Relaxed point defects in BaTi6O13 (P-1)

Each is one defect in a periodic cell, named by the atoms that it adds and removes. Nearby atoms may have rearranged, and its site needn't be the most stable one. Unless it was free, the lattice is the bulk crystal's, which may come from another functional.

Pd in place of one Ti atom (Ba6O78PdTi35, charge -4), loosely relaxed in r2SCAN:
120
Lattice="-4.865 1.95 9.3231 -6.4696 4.5914 -9.3515 -11.1079 -6.6415 -0.0006" pbc="T T T"
O -13.731 -0.003 -8.308
Ba -15.852 -1.62 -8.167
Ti -12.464 -0.919 -7.161
Ti -8.529 2.603 -7.047
O -11.514 0.258 -6.012
Pd -13.159 1.364 -6.035
O -7.764 4.304 -6.002
O -7.258 1.482 -5.859
O -14.133 -1.386 -5.807
O -5.117 3.432 -5.829
O -9.882 2.446 -5.667
O -16.849 -0.461 -5.644
O -9.213 -0.428 -5.565
Ti -17.55 -2.08 -4.706
Ti -14.991 0.034 -4.737
Ti -10.478 0.83 -4.666
Ti -10.965 3.767 -4.713
Ti -14.527 -2.845 -4.64
Ti -7.504 0.006 -4.641
O -15.71 -1.686 -3.763
O -18.439 -0.776 -3.648
O -10.893 -0.752 -3.577
O -16.342 1.071 -3.55
O -11.476 2.136 -3.622
O -4.026 2.164 -3.645
O -13.041 -2.585 -3.451
O -8.784 1.122 -3.508
O -6.685 3.096 -3.499
O -13.658 0.22 -3.357
O -6.149 0.299 -3.368
O -9.41 4.022 -3.435
Ti -11.934 -3.912 -2.614
Ti -8.346 2.709 -2.616
Ti -12.936 1.906 -2.346
Ti -5.429 1.914 -2.318
Ti -20.179 -1.081 -2.235
Ti -12.687 -1.035 -2.201
Ti -5.197 -1.039 -2.187
O -19.535 0.485 -1.411
O -12.066 0.525 -1.365
O -4.565 0.57 -1.352
O -10.765 -4.793 -1.313
O -11.479 -2.276 -1.326
O -14.605 1.766 -1.349
O -7.128 1.831 -1.292
O -7.858 4.352 -1.329
O -15.996 -3.307 -1.223
O -8.462 -3.289 -1.247
Ba -16.759 -0.496 -1.226
Ba -9.224 -0.528 -1.233
O -17.066 2.455 -1.179
O -12.369 3.282 -1.209
O -13.242 -4.129 -1.121
O -6.555 -1.338 -1.094
O -9.611 2.473 -1.113
O -10.44 5.224 -1.059
O -14.058 -1.397 -1.046
Ti -14.517 -3.103 -0.202
Ti -10.868 3.51 -0.216
Ti -7.05 -3.073 0.013
Ti -11.59 -3.616 0.171
Ti -15.498 2.944 0.163
Ti -7.918 2.983 0.183
O -15.932 1.223 0.914
O -12.044 -5.324 1.01
O -5.397 -2.562 0.979
O -8.02 -1.758 1.019
O -8.406 1.316 1.018
O -10.124 -3.368 1.148
O -12.858 -2.57 1.071
O -9.223 4.046 1.062
Ba -5.788 0.257 1.227
Ba -13.232 0.412 1.188
O -13.967 3.186 1.196
O -6.452 3.229 1.186
O -14.613 -4.45 1.281
O -15.302 -1.915 1.275
O -17.876 -0.681 1.344
O -10.48 -0.551 1.349
O -10.992 2.198 1.283
O -11.691 4.712 1.268
O -2.928 -0.599 1.363
Ti -9.431 -1.959 2.214
Ti -9.805 0.952 2.168
Ti -2.314 0.992 2.174
Ti -17.036 -1.98 2.308
Ti -14.107 -2.748 2.584
Ti -10.476 3.853 2.571
O -16.246 -0.403 3.341
O -8.751 -0.303 3.298
O -13.029 -4.112 3.398
O -9.4 2.523 3.409
O -15.732 -3.176 3.483
O -8.686 -3.077 3.492
O -13.601 -1.202 3.491
O -18.418 -2.249 3.628
O -11.05 -2.211 3.583
O -6.073 -1.041 3.607
O -11.458 0.666 3.595
O -4.001 0.711 3.601
O -6.72 1.625 3.716
Ti -11.527 -3.806 4.579
Ti -14.909 -0.073 4.597
Ti -7.389 -0.104 4.608
Ti -7.935 2.76 4.628
Ti -11.873 -0.893 4.664
Ti -4.912 2.029 4.686
O -13.043 0.288 5.605
O -5.594 0.394 5.645
O -12.504 -2.511 5.664
O -8.307 1.268 5.718
O -17.33 -3.507 5.795
O -15.157 -1.557 5.82
O -7.676 -1.541 5.822
O -10.397 -0.607 5.844
O -14.679 -4.382 5.95
Ti -9.388 -1.968 6.747
Ti -13.883 -2.676 7.02
O -8.831 -0.283 7.981
Ba -6.652 1.493 8.088

Pd in place of one Ti atom (Ba6O78PdTi35, charge -3, atomic moments summing to 1 μB), loosely relaxed in r2SCAN:
120
Lattice="-4.865 1.95 9.3231 -6.4696 4.5914 -9.3515 -11.1079 -6.6415 -0.0006" pbc="T T T"
O -13.698 -0.114 -8.406
Ba -15.86 -1.641 -8.156
Ti -12.451 -0.937 -7.178
Ti -8.534 2.604 -7.028
Pd -13.092 1.718 -6.734
O -7.762 4.29 -5.991
O -7.272 1.472 -5.85
O -14.133 -1.331 -5.77
O -11.871 0.305 -5.825
O -5.112 3.425 -5.82
O -9.919 2.412 -5.69
O -16.861 -0.458 -5.623
O -9.307 -0.411 -5.588
Ti -14.515 -2.857 -4.656
Ti -17.541 -2.1 -4.693
Ti -15.033 0.003 -4.672
Ti -10.556 0.786 -4.685
Ti -10.943 3.762 -4.704
Ti -7.539 0.003 -4.625
O -15.73 -1.702 -3.751
O -11.498 2.139 -3.658
O -18.44 -0.785 -3.632
O -10.893 -0.776 -3.562
O -4.026 2.173 -3.639
O -16.354 1.065 -3.522
O -8.813 1.111 -3.501
O -6.694 3.081 -3.491
O -13.047 -2.589 -3.445
O -13.647 0.231 -3.39
O -6.172 0.289 -3.377
O -9.405 4.012 -3.427
Ti -11.941 -3.919 -2.6
Ti -8.361 2.678 -2.609
Ti -12.923 1.902 -2.352
Ti -5.44 1.926 -2.311
Ti -20.178 -1.096 -2.216
Ti -12.676 -1.042 -2.207
Ti -5.208 -1.036 -2.186
O -19.532 0.48 -1.415
O -12.055 0.524 -1.379
O -4.579 0.565 -1.356
O -14.597 1.764 -1.351
O -10.762 -4.79 -1.298
O -11.477 -2.273 -1.313
O -7.128 1.822 -1.287
O -7.853 4.349 -1.31
O -15.992 -3.316 -1.209
O -8.473 -3.295 -1.236
Ba -16.769 -0.488 -1.198
Ba -9.214 -0.541 -1.209
O -17.035 2.442 -1.172
O -12.359 3.271 -1.213
O -13.233 -4.132 -1.102
O -14.055 -1.393 -1.055
O -6.564 -1.365 -1.089
O -9.606 2.466 -1.098
O -10.437 5.213 -1.044
Ti -14.502 -3.093 -0.202
Ti -10.873 3.5 -0.197
Ti -7.022 -3.142 -0.081
Ti -15.431 2.957 0.136
Ti -11.574 -3.615 0.189
Ti -7.925 2.995 0.185
O -12.033 -5.316 1.026
O -5.323 -2.532 0.963
O -15.889 1.274 1.009
O -8.391 1.304 1.026
O -12.845 -2.564 1.074
O -7.952 -1.834 1.123
O -9.22 4.033 1.078
O -10.103 -3.387 1.195
Ba -5.754 0.331 1.211
Ba -13.205 0.406 1.198
O -13.921 3.192 1.176
O -6.449 3.225 1.196
O -14.601 -4.441 1.298
O -15.297 -1.913 1.278
O -10.976 2.176 1.296
O -11.681 4.698 1.283
O -17.86 -0.687 1.367
O -10.422 -0.605 1.379
O -2.92 -0.591 1.374
Ti -9.768 0.935 2.182
Ti -2.299 0.988 2.191
Ti -17.02 -2.003 2.321
Ti -9.431 -2.005 2.279
Ti -14.108 -2.758 2.584
Ti -10.485 3.829 2.59
O -16.242 -0.387 3.342
O -8.745 -0.323 3.332
O -13.016 -4.1 3.408
O -9.394 2.506 3.421
O -15.73 -3.166 3.494
O -13.587 -1.21 3.493
O -8.487 -3.165 3.56
O -18.422 -2.236 3.632
O -10.972 -2.224 3.622
O -6.041 -0.954 3.601
O -11.481 0.66 3.588
O -3.973 0.733 3.625
O -6.712 1.644 3.733
Ti -11.549 -3.829 4.616
Ti -11.872 -0.892 4.646
Ti -14.916 -0.099 4.604
Ti -7.362 -0.085 4.616
Ti -4.91 2.021 4.7
Ti -7.942 2.757 4.66
O -13.058 0.293 5.587
O -12.513 -2.502 5.666
O -5.58 0.402 5.665
O -8.313 1.275 5.732
O -17.337 -3.504 5.811
O -15.166 -1.571 5.827
O -7.668 -1.54 5.822
O -10.408 -0.612 5.855
O -14.677 -4.373 5.972
Ti -9.354 -1.954 6.713
Ti -13.897 -2.707 7.008
O -8.823 -0.281 7.968
Ba -6.645 1.49 8.101

Pd in place of one Ti atom (Ba6O78PdTi35, charge -1, atomic moments summing to 1 μB), loosely relaxed in r2SCAN:
120
Lattice="-4.865 1.95 9.3231 -6.4696 4.5914 -9.3515 -11.1079 -6.6415 -0.0006" pbc="T T T"
Ba -15.816 -1.59 -8.137
O -13.585 0.191 -8.03
Ti -8.525 2.627 -7.035
Ti -13.116 1.847 -6.714
O -7.772 4.284 -5.994
O -14.021 -1.498 -5.903
O -12.013 0.501 -5.913
O -7.267 1.475 -5.856
O -5.112 3.431 -5.823
O -16.877 -0.459 -5.669
O -9.927 2.398 -5.711
O -9.35 -0.393 -5.611
Ti -14.466 -2.823 -4.729
Ti -17.545 -2.122 -4.719
Pd -15.136 -0.05 -4.664
Ti -10.558 0.777 -4.7
Ti -10.88 3.742 -4.674
Ti -7.539 0.021 -4.649
O -15.733 -1.718 -3.725
O -11.483 2.131 -3.658
O -4.025 2.149 -3.657
O -18.44 -0.79 -3.638
O -10.932 -0.759 -3.616
O -13.043 -2.598 -3.456
O -8.852 1.114 -3.532
O -6.693 3.075 -3.508
O -9.415 4.005 -3.451
O -13.576 0.256 -3.35
O -6.199 0.27 -3.373
O -16.494 1.179 -3.445
Ti -11.973 -3.932 -2.606
Ti -8.35 2.657 -2.601
Ti -12.926 1.862 -2.368
Ti -5.426 1.939 -2.343
Ti -20.178 -1.097 -2.208
Ti -12.7 -1.032 -2.233
Ti -5.222 -1.021 -2.176
O -19.54 0.484 -1.4
O -12.041 0.509 -1.37
O -4.584 0.56 -1.375
O -10.767 -4.804 -1.308
O -11.466 -2.29 -1.319
Ba -16.722 -0.515 -1.257
O -14.621 1.788 -1.32
O -7.137 1.817 -1.316
O -7.854 4.337 -1.327
O -15.99 -3.332 -1.214
O -8.508 -3.307 -1.191
Ba -9.264 -0.504 -1.219
O -12.359 3.263 -1.212
O -13.227 -4.14 -1.102
O -14.06 -1.407 -1.054
O -17.086 2.459 -1.083
O -9.599 2.466 -1.105
O -10.436 5.204 -1.056
O -6.592 -1.354 -1.022
Ti -14.496 -3.091 -0.213
Ti -7.018 -3.064 -0.165
Ti -10.897 3.5 -0.209
Ti -11.558 -3.581 0.163
Ti -15.44 2.964 0.186
Ti -7.946 3.005 0.171
O -12.006 -5.305 1.017
O -15.856 1.277 1.014
O -8.383 1.301 1.016
O -12.833 -2.565 1.079
O -5.36 -2.53 1.105
O -9.203 4.041 1.082
O -10.075 -3.367 1.193
Ba -13.191 0.406 1.182
Ba -5.716 0.417 1.209
O -13.926 3.204 1.172
O -6.442 3.21 1.176
O -14.586 -4.441 1.295
O -15.29 -1.923 1.276
O -7.822 -1.874 1.316
O -17.811 -0.68 1.29
O -10.965 2.173 1.294
O -11.676 4.695 1.274
O -10.383 -0.615 1.365
O -2.903 -0.586 1.357
Ti -17.256 0.902 2.161
Ti -9.75 0.954 2.171
Ti -2.268 1.003 2.156
Ti -16.995 -2.052 2.278
Ti -9.523 -2.007 2.332
Ti -14.089 -2.765 2.58
Ti -10.475 3.839 2.572
O -16.227 -0.38 3.328
O -13.019 -4.109 3.414
O -8.77 -0.31 3.361
O -9.395 2.501 3.416
O -15.746 -3.184 3.469
O -8.269 -3.055 3.515
O -13.59 -1.212 3.493
O -6.099 -1.175 3.526
O -18.405 -2.276 3.613
O -10.945 -2.223 3.639
O -11.5 0.657 3.589
O -4.016 0.688 3.602
O -6.727 1.586 3.73
Ti -14.903 -0.122 4.612
Ti -7.417 -0.072 4.634
Ti -7.948 2.784 4.643
Ti -11.587 -3.828 4.677
Ti -11.883 -0.871 4.672
Ti -4.924 2 4.678
O -13.094 0.298 5.579
O -5.601 0.332 5.6
O -12.566 -2.494 5.655
O -8.323 1.236 5.718
O -17.339 -3.534 5.798
O -15.181 -1.575 5.824
O -7.691 -1.536 5.841
O -10.451 -0.594 5.897
O -14.691 -4.397 5.963
Ti -9.342 -1.933 6.748
Ti -13.94 -2.724 7.016
O -8.875 -0.269 8.017
Ba -6.637 1.48 8.099

Pd in place of one Ti atom (Ba6O78PdTi35, charge +1, atomic moments summing to 0.9 μB), loosely relaxed in r2SCAN:
120
Lattice="-4.865 1.95 9.3231 -6.4696 4.5914 -9.3515 -11.1079 -6.6415 -0.0006" pbc="T T T"
Ba -15.803 -1.601 -8.133
O -13.577 0.189 -8.039
Ti -8.531 2.607 -7.043
Ti -13.11 1.854 -6.737
O -7.766 4.301 -5.989
O -12.028 0.507 -5.9
O -14.127 -1.374 -5.778
O -7.28 1.476 -5.849
O -5.118 3.43 -5.801
O -9.933 2.396 -5.711
O -16.807 -0.448 -5.642
O -9.36 -0.397 -5.602
Ti -14.482 -2.895 -4.659
Ti -17.56 -2.14 -4.701
Pd -15.14 -0.067 -4.668
Ti -10.556 0.778 -4.695
Ti -10.875 3.746 -4.686
Ti -7.551 0.025 -4.64
O -15.731 -1.7 -3.696
O -11.514 2.122 -3.664
O -18.436 -0.786 -3.646
O -10.963 -0.755 -3.616
O -4.03 2.162 -3.645
O -16.362 1.09 -3.548
O -8.86 1.114 -3.527
O -6.694 3.074 -3.499
O -9.424 4.001 -3.452
O -13.043 -2.603 -3.437
O -13.658 0.238 -3.441
O -6.205 0.265 -3.365
Ti -11.966 -3.961 -2.602
Ti -8.362 2.662 -2.594
Ti -5.444 1.929 -2.315
Ti -12.897 1.974 -2.316
Ti -20.183 -1.097 -2.206
Ti -12.636 -1.099 -2.174
Ti -5.225 -1.027 -2.187
O -19.543 0.481 -1.395
O -12.082 0.531 -1.423
O -4.585 0.548 -1.375
O -14.612 1.756 -1.358
O -10.768 -4.798 -1.296
O -11.46 -2.277 -1.307
O -7.143 1.816 -1.307
O -7.862 4.335 -1.329
O -15.994 -3.331 -1.209
O -8.513 -3.306 -1.189
Ba -16.752 -0.527 -1.219
Ba -9.234 -0.502 -1.205
O -12.369 3.312 -1.198
O -13.228 -4.139 -1.103
O -14.053 -1.397 -1.071
O -17.082 2.433 -1.128
O -9.612 2.469 -1.102
O -6.58 -1.376 -1.027
O -10.434 5.208 -1.048
Ti -14.499 -3.109 -0.204
Ti -7.019 -3.081 -0.18
Ti -10.866 3.513 -0.182
Ti -11.57 -3.623 0.203
Ti -15.44 2.963 0.161
Ti -7.945 3.007 0.179
O -12.016 -5.309 1.034
O -15.865 1.265 1.002
O -8.386 1.309 1.022
O -12.851 -2.566 1.069
O -5.354 -2.548 1.093
O -9.222 4.04 1.081
O -10.082 -3.376 1.201
Ba -13.191 0.399 1.19
Ba -5.725 0.426 1.204
O -13.933 3.194 1.158
O -6.453 3.244 1.183
O -14.598 -4.435 1.293
O -15.309 -1.907 1.284
O -7.824 -1.887 1.311
O -10.969 2.172 1.295
O -11.683 4.695 1.288
O -17.874 -0.648 1.367
O -10.386 -0.617 1.366
O -2.909 -0.59 1.366
Ti -17.233 0.934 2.165
Ti -9.754 0.96 2.171
Ti -2.291 0.986 2.174
Ti -17.008 -2.031 2.302
Ti -9.537 -2 2.327
Ti -14.118 -2.758 2.576
Ti -10.486 3.846 2.594
O -16.25 -0.366 3.345
O -13.02 -4.108 3.412
O -8.771 -0.325 3.357
O -9.401 2.502 3.421
O -15.758 -3.181 3.476
O -8.266 -3.093 3.511
O -13.595 -1.222 3.508
O -6.105 -1.173 3.515
O -18.425 -2.248 3.635
O -10.953 -2.232 3.636
O -11.501 0.658 3.591
O -4.011 0.69 3.597
O -6.743 1.592 3.726
Ti -11.885 -0.859 4.649
Ti -14.909 -0.126 4.622
Ti -7.413 -0.083 4.613
Ti -11.637 -3.816 4.665
Ti -4.924 1.999 4.689
Ti -7.958 2.743 4.65
O -13.097 0.29 5.578
O -5.604 0.333 5.586
O -12.517 -2.511 5.687
O -8.333 1.228 5.716
O -17.348 -3.542 5.798
O -15.179 -1.58 5.834
O -7.69 -1.537 5.838
O -10.44 -0.613 5.884
O -14.691 -4.389 5.963
Ti -9.342 -1.936 6.719
Ti -13.94 -2.727 7.029
O -8.869 -0.305 7.995
Ba -6.643 1.485 8.111

Pd in place of one Ti atom (Ba6O78PdTi35, charge +4), loosely relaxed in r2SCAN:
120
Lattice="-4.865 1.95 9.3231 -6.4696 4.5914 -9.3515 -11.1079 -6.6415 -0.0006" pbc="T T T"
Ba -15.827 -1.592 -8.143
O -13.593 0.219 -8.068
Ti -8.532 2.622 -7.079
Pd -13.084 1.699 -6.954
O -7.77 4.284 -5.984
O -11.961 0.454 -5.912
O -7.283 1.511 -5.87
O -16.194 -3.17 -5.814
O -10.014 2.434 -5.761
O -14.096 -1.292 -5.717
O -16.772 -0.42 -5.597
O -9.331 -0.374 -5.604
O -13.672 2.459 -5.025
Ti -14.444 -2.879 -4.697
Ti -17.543 -2.105 -4.742
Ti -7.559 0.044 -4.708
Ti -10.556 0.794 -4.703
Ti -10.665 3.744 -4.561
Ti -15.074 -0.156 -4.479
O -15.662 -1.706 -3.681
O -11.49 2.166 -3.668
O -3.988 2.178 -3.675
O -18.393 -0.767 -3.631
O -10.934 -0.75 -3.621
O -8.842 1.156 -3.557
O -13.022 -2.609 -3.458
O -16.305 1.09 -3.549
O -6.64 3.094 -3.503
O -6.188 0.288 -3.408
O -9.301 4.044 -3.439
O -13.66 0.259 -3.337
Ti -11.962 -3.985 -2.616
Ti -8.258 2.63 -2.573
Ti -5.203 -0.938 -2.322
Ti -12.87 1.85 -2.288
Ti -5.398 1.986 -2.337
Ti -20.128 -1.06 -2.174
Ti -12.659 -1.097 -2.195
O -19.53 0.518 -1.395
O -12.017 0.514 -1.375
O -4.544 0.548 -1.427
O -10.748 -4.799 -1.319
O -8.517 -3.254 -1.255
O -11.458 -2.283 -1.328
Ba -9.279 -0.434 -1.263
O -14.631 1.752 -1.296
O -7.099 1.813 -1.318
O -7.813 4.358 -1.307
O -15.967 -3.338 -1.195
Ba -16.716 -0.568 -1.169
O -12.365 3.27 -1.215
O -13.206 -4.161 -1.123
O -14.028 -1.421 -1.05
O -6.555 -1.329 -1.107
O -17.131 2.392 -1.094
O -9.57 2.507 -1.11
O -10.421 5.21 -1.076
Ti -7.036 -2.935 -0.314
Ti -14.446 -3.119 -0.214
Ti -10.875 3.529 -0.223
Ti -11.517 -3.613 0.175
Ti -15.375 2.773 0.173
Ti -7.964 3.072 0.178
O -11.986 -5.295 1.025
O -5.324 -2.505 1.037
O -8.377 1.34 0.999
O -12.818 -2.583 1.077
Ba -5.687 0.49 1.076
O -15.87 1.226 1.058
O -9.211 4.083 1.086
O -10.033 -3.351 1.198
O -7.804 -1.843 1.247
Ba -13.151 0.355 1.199
O -13.926 3.17 1.161
O -6.428 3.218 1.163
O -14.569 -4.437 1.294
O -15.283 -1.913 1.282
O -10.414 -0.562 1.3
O -2.894 -0.591 1.332
O -10.962 2.211 1.285
O -11.685 4.718 1.264
O -17.866 -0.659 1.38
Ti -9.736 1.056 2.141
Ti -16.93 -2.093 2.243
Ti -2.265 0.988 2.151
Ti -9.639 -1.873 2.252
Ti -17.186 0.793 2.307
Ti -14.055 -2.782 2.575
Ti -10.496 3.891 2.573
O -8.774 -0.316 3.286
O -13.01 -4.127 3.423
O -16.227 -0.395 3.367
O -9.395 2.538 3.399
O -15.749 -3.218 3.451
O -13.583 -1.226 3.508
O -18.4 -2.246 3.603
O -10.927 -2.211 3.597
O -4.033 0.631 3.557
O -11.501 0.668 3.576
O -8.195 -2.933 3.704
O -6.789 1.562 3.674
Ti -11.572 -3.848 4.643
Ti -11.91 -0.869 4.624
Ti -7.542 0.078 4.635
Ti -4.896 1.973 4.635
Ti -7.912 2.866 4.571
Ti -14.848 -0.108 4.686
O -5.687 0.183 5.389
O -13.096 0.295 5.575
O -12.493 -2.506 5.67
O -8.393 1.28 5.691
O -15.17 -1.596 5.81
O -10.451 -0.621 5.848
O -6.223 3.057 5.757
O -14.694 -4.436 5.936
O -7.753 -1.391 5.995
Ti -9.528 -1.951 6.795
Ti -13.924 -2.722 6.976
O -8.849 -0.356 7.878
Ba -6.623 1.483 8.12

Pd in place of one Ti atom (Ba6O78PdTi35, charge +3, atomic moments summing to 2.6 μB), loosely relaxed in r2SCAN:
120
Lattice="-4.865 1.95 9.3231 -6.4696 4.5914 -9.3515 -11.1079 -6.6415 -0.0006" pbc="T T T"
Ba -15.836 -1.592 -8.155
O -13.596 0.252 -8.014
Ti -8.498 2.64 -7.041
Pd -13.13 1.809 -6.847
O -7.755 4.284 -5.996
O -11.985 0.531 -5.9
O -7.256 1.479 -5.855
O -5.085 3.449 -5.833
O -14.08 -1.304 -5.739
O -9.932 2.392 -5.722
O -16.827 -0.425 -5.612
O -9.348 -0.396 -5.609
Ti -14.484 -2.894 -4.671
Ti -17.514 -2.108 -4.731
Ti -7.503 0.025 -4.666
Ti -10.452 0.799 -4.652
Ti -10.846 3.755 -4.677
Ti -15.045 -0.071 -4.6
O -15.692 -1.698 -3.751
O -11.529 2.124 -3.685
O -4.011 2.161 -3.66
O -18.429 -0.8 -3.633
O -10.963 -0.747 -3.634
O -16.336 1.077 -3.547
O -8.843 1.127 -3.533
O -6.665 3.08 -3.515
O -9.419 3.999 -3.462
O -13.046 -2.605 -3.449
O -13.685 0.236 -3.368
O -6.183 0.269 -3.376
Ti -11.974 -3.953 -2.602
Ti -8.303 2.689 -2.604
Ti -12.918 1.887 -2.33
Ti -5.423 1.945 -2.33
Ti -20.178 -1.09 -2.216
Ti -12.684 -1.072 -2.203
Ti -5.184 -1.003 -2.221
O -19.55 0.48 -1.397
O -12.051 0.518 -1.398
O -4.566 0.55 -1.387
O -7.856 4.325 -1.35
O -10.765 -4.793 -1.301
O -11.48 -2.275 -1.326
O -14.639 1.768 -1.301
O -7.124 1.815 -1.322
O -15.983 -3.332 -1.21
O -8.521 -3.293 -1.208
Ba -16.746 -0.556 -1.235
Ba -9.264 -0.472 -1.226
O -12.374 3.267 -1.227
O -13.221 -4.14 -1.095
O -6.583 -1.362 -1.063
O -17.103 2.405 -1.113
O -9.596 2.466 -1.112
O -10.436 5.192 -1.068
O -14.052 -1.408 -1.045
Ti -7.008 -3.034 -0.278
Ti -14.491 -3.101 -0.198
Ti -10.871 3.502 -0.223
Ti -15.369 2.934 0.144
Ti -11.558 -3.604 0.18
Ti -7.957 2.997 0.167
O -12.01 -5.289 1.036
O -8.381 1.304 1.014
O -12.833 -2.567 1.086
O -5.352 -2.497 1.072
O -15.892 1.334 1.089
O -9.212 4.044 1.064
O -10.061 -3.361 1.196
Ba -13.172 0.378 1.201
Ba -5.705 0.423 1.198
O -13.909 3.196 1.16
O -6.446 3.226 1.162
O -14.584 -4.429 1.308
O -15.303 -1.909 1.289
O -7.84 -1.833 1.302
O -17.863 -0.647 1.337
O -10.958 2.176 1.292
O -11.673 4.696 1.271
O -10.398 -0.603 1.358
O -2.898 -0.587 1.369
Ti -17.258 0.834 2.233
Ti -9.753 0.987 2.164
Ti -2.275 0.997 2.184
Ti -16.991 -2.086 2.282
Ti -9.618 -1.968 2.341
Ti -14.093 -2.767 2.584
Ti -10.468 3.853 2.566
O -16.255 -0.363 3.346
O -8.754 -0.348 3.339
O -13.03 -4.11 3.432
O -9.39 2.503 3.411
O -15.768 -3.183 3.466
O -8.285 -3.115 3.525
O -13.596 -1.22 3.52
O -6.12 -1.225 3.544
O -18.414 -2.264 3.614
O -10.951 -2.222 3.642
O -11.486 0.645 3.607
O -4.026 0.685 3.588
O -6.747 1.569 3.726
Ti -14.898 -0.127 4.648
Ti -7.937 2.767 4.625
Ti -11.589 -3.864 4.662
Ti -11.928 -0.883 4.692
Ti -7.429 -0.078 4.654
Ti -4.929 2.006 4.683
O -13.11 0.302 5.585
O -5.622 0.311 5.568
O -12.519 -2.507 5.689
O -8.358 1.216 5.711
O -17.348 -3.552 5.792
O -15.185 -1.581 5.824
O -7.717 -1.561 5.834
O -10.444 -0.631 5.895
O -14.693 -4.396 5.957
Ti -9.383 -1.963 6.718
Ti -13.936 -2.737 7.002
O -8.881 -0.302 8.016
Ba -6.628 1.49 8.125
